Relaxed surfaces of Ir6Te9Sb11Ru4 (P1)

Miller indices refer to the conventional cell with roughly a = 6.5 Å, b = 6.5 Å, c = 15.7 Å, alpha = 88.4°, beta = 90.0°, gamma = 90.1°. A slab's termination, or an adsorbate's site, needn't be the most stable one. Unless it was free, the lattice is the bulk crystal's, which may come from another functional.

A (001) slab (6 Ir, 4 Ru, 11 Sb and 9 Te atoms), relaxed in RPBE with the first 14 atoms held:
30
Lattice="6.5814 0 0 -0.0124 6.6628 0 0 0 28.6495" pbc="T T F"
Te 5.662 1.429 5.989
Te 4.166 4.77 5.971
Ir 3.337 0.458 6.941
Ir 6.49 3.796 6.915
Sb 2.409 2.954 7.454
Sb 0.825 6.273 7.485
Sb 5.686 2.889 9.229
Sb 4.132 6.171 9.216
Ir 3.242 3.76 9.932
Ir 6.529 0.425 9.957
Te 2.385 1.338 10.713
Sb 0.83 4.655 10.72
Sb 5.563 0.541 12.435
Sb 4.213 3.87 12.421
Ru 3.231 1.483 13.312
Ru 6.528 4.817 13.323
Te 0.818 2.407 13.746
Te 2.357 5.72 13.746
Te 4.118 2.343 15.632
Te 5.626 5.674 15.636
Ru 6.517 3.266 16.068
Ru 3.223 6.598 16.063
Sb 0.911 0.924 16.876
Sb 2.254 4.258 16.879
Sb 5.636 3.286 18.72
Sb 4.107 6.62 18.718
Ir 6.576 0.875 19.271
Ir 3.176 4.207 19.269
Te 2.355 1.824 20.094
Te 0.814 5.157 20.094

A (001) slab with OH added as an adsorbate (1 H, 6 Ir, 1 O, 4 Ru, 11 Sb and 9 Te atoms), relaxed in RPBE with the first 16 atoms held:
32
Lattice="6.5814 0 0 -0.0124 6.6628 0 0 0 28.6495" pbc="T T F"
Te 2.358 1.848 6.063
Te 0.814 5.18 6.065
Ir 6.577 0.9 6.889
Ir 3.18 4.231 6.891
Sb 5.639 3.311 7.446
Sb 4.107 6.645 7.447
Sb 0.916 0.95 9.281
Sb 2.253 4.283 9.277
Ru 6.52 3.29 10.099
Ru 3.223 6.622 10.1
Te 4.111 2.368 10.541
Te 5.638 5.7 10.536
Te 0.821 2.405 12.399
Te 2.358 5.717 12.393
Ru 3.232 1.481 12.844
Ru 6.532 4.817 12.84
Sb 5.558 0.534 13.714
Sb 4.201 3.87 13.73
Sb 0.852 4.651 15.434
Te 2.402 1.326 15.451
Ir 6.536 0.409 16.177
Ir 3.245 3.759 16.237
Sb 5.68 2.875 16.9
Sb 4.119 6.204 17.024
Sb 0.752 6.202 18.639
Sb 2.399 2.914 18.695
Ir 6.462 3.73 19.235
Ir 3.242 0.406 19.388
Te 5.655 1.364 20.117
Te 4.123 4.648 20.272
O 2.297 0.807 21.19
H 2.52 0.102 21.824

A (001) slab with OH added as an adsorbate (1 H, 6 Ir, 1 O, 4 Ru, 11 Sb and 9 Te atoms), relaxed in RPBE with the first 14 atoms held:
32
Lattice="6.5814 0 0 -0.0124 6.6628 0 0 0 28.6495" pbc="T T F"
Te 5.662 1.429 5.989
Te 4.166 4.77 5.971
Ir 3.337 0.458 6.941
Ir 6.49 3.796 6.915
Sb 2.409 2.954 7.454
Sb 0.825 6.273 7.485
Sb 5.686 2.889 9.229
Sb 4.132 6.171 9.216
Ir 3.242 3.76 9.932
Ir 6.529 0.425 9.957
Te 2.385 1.338 10.713
Sb 0.83 4.655 10.72
Sb 5.563 0.541 12.435
Sb 4.213 3.87 12.421
Ru 3.233 1.482 13.298
Ru 6.531 4.815 13.296
Te 2.357 5.724 13.742
Te 0.819 2.401 13.756
Te 4.123 2.357 15.618
Te 5.647 5.705 15.622
Ru 6.52 3.288 16.044
Ru 3.222 6.616 16.045
Sb 2.248 4.265 16.855
Sb 0.904 0.909 16.955
Sb 5.659 3.318 18.675
Sb 4.1 6.622 18.664
Ir 3.188 4.204 19.242
Ir 6.545 0.909 19.416
Te 2.398 1.831 20.075
Te 0.839 5.114 20.158
O 5.648 1.214 21.259
H 5.851 0.472 21.856

A (001) slab with O2H added as an adsorbate (1 H, 6 Ir, 2 O, 4 Ru, 11 Sb and 9 Te atoms), relaxed in RPBE with the first 16 atoms held:
33
Lattice="6.5814 0 0 -0.0124 6.6628 0 0 0 28.6495" pbc="T T F"
Te 2.358 1.848 6.063
Te 0.814 5.18 6.065
Ir 6.577 0.9 6.889
Ir 3.18 4.231 6.891
Sb 5.639 3.311 7.446
Sb 4.107 6.645 7.447
Sb 0.916 0.95 9.281
Sb 2.253 4.283 9.277
Ru 6.52 3.29 10.099
Ru 3.223 6.622 10.1
Te 4.111 2.368 10.541
Te 5.638 5.7 10.536
Te 0.821 2.405 12.399
Te 2.358 5.717 12.393
Ru 3.232 1.481 12.844
Ru 6.532 4.817 12.84
Sb 5.562 0.535 13.724
Sb 4.202 3.87 13.727
Sb 0.847 4.667 15.432
Te 2.399 1.34 15.453
Ir 6.539 0.421 16.196
Ir 3.246 3.77 16.231
Sb 5.683 2.89 16.906
Sb 4.123 6.218 17.021
Sb 2.428 2.926 18.687
Sb 0.768 6.212 18.66
Ir 6.485 3.732 19.232
Ir 3.255 0.415 19.392
Te 5.684 1.364 20.169
Te 4.168 4.653 20.232
O 2.45 0.605 21.259
O 2.867 1.8 22.012
H 2.504 1.565 22.89

A (001) slab with O2H added as an adsorbate (1 H, 6 Ir, 2 O, 4 Ru, 11 Sb and 9 Te atoms), relaxed in RPBE with the first 14 atoms held:
33
Lattice="6.5814 0 0 -0.0124 6.6628 0 0 0 28.6495" pbc="T T F"
Te 5.662 1.429 5.989
Te 4.166 4.77 5.971
Ir 3.337 0.458 6.941
Ir 6.49 3.796 6.915
Sb 2.409 2.954 7.454
Sb 0.825 6.273 7.485
Sb 5.686 2.889 9.229
Sb 4.132 6.171 9.216
Ir 3.242 3.76 9.932
Ir 6.529 0.425 9.957
Te 2.385 1.338 10.713
Sb 0.83 4.655 10.72
Sb 5.563 0.541 12.435
Sb 4.213 3.87 12.421
Ru 3.233 1.482 13.301
Ru 6.53 4.814 13.305
Te 2.356 5.724 13.742
Te 0.819 2.401 13.753
Te 4.121 2.349 15.619
Te 5.64 5.697 15.625
Ru 6.518 3.277 16.046
Ru 3.22 6.61 16.049
Sb 2.249 4.261 16.851
Sb 0.892 0.904 16.955
Sb 5.66 3.305 18.667
Sb 4.087 6.601 18.682
Ir 3.185 4.184 19.236
Ir 6.526 0.878 19.426
Te 2.397 1.816 20.097
Te 0.847 5.095 20.117
O 5.805 1.296 21.298
O 5.204 0.149 21.998
H 4.824 0.617 22.767
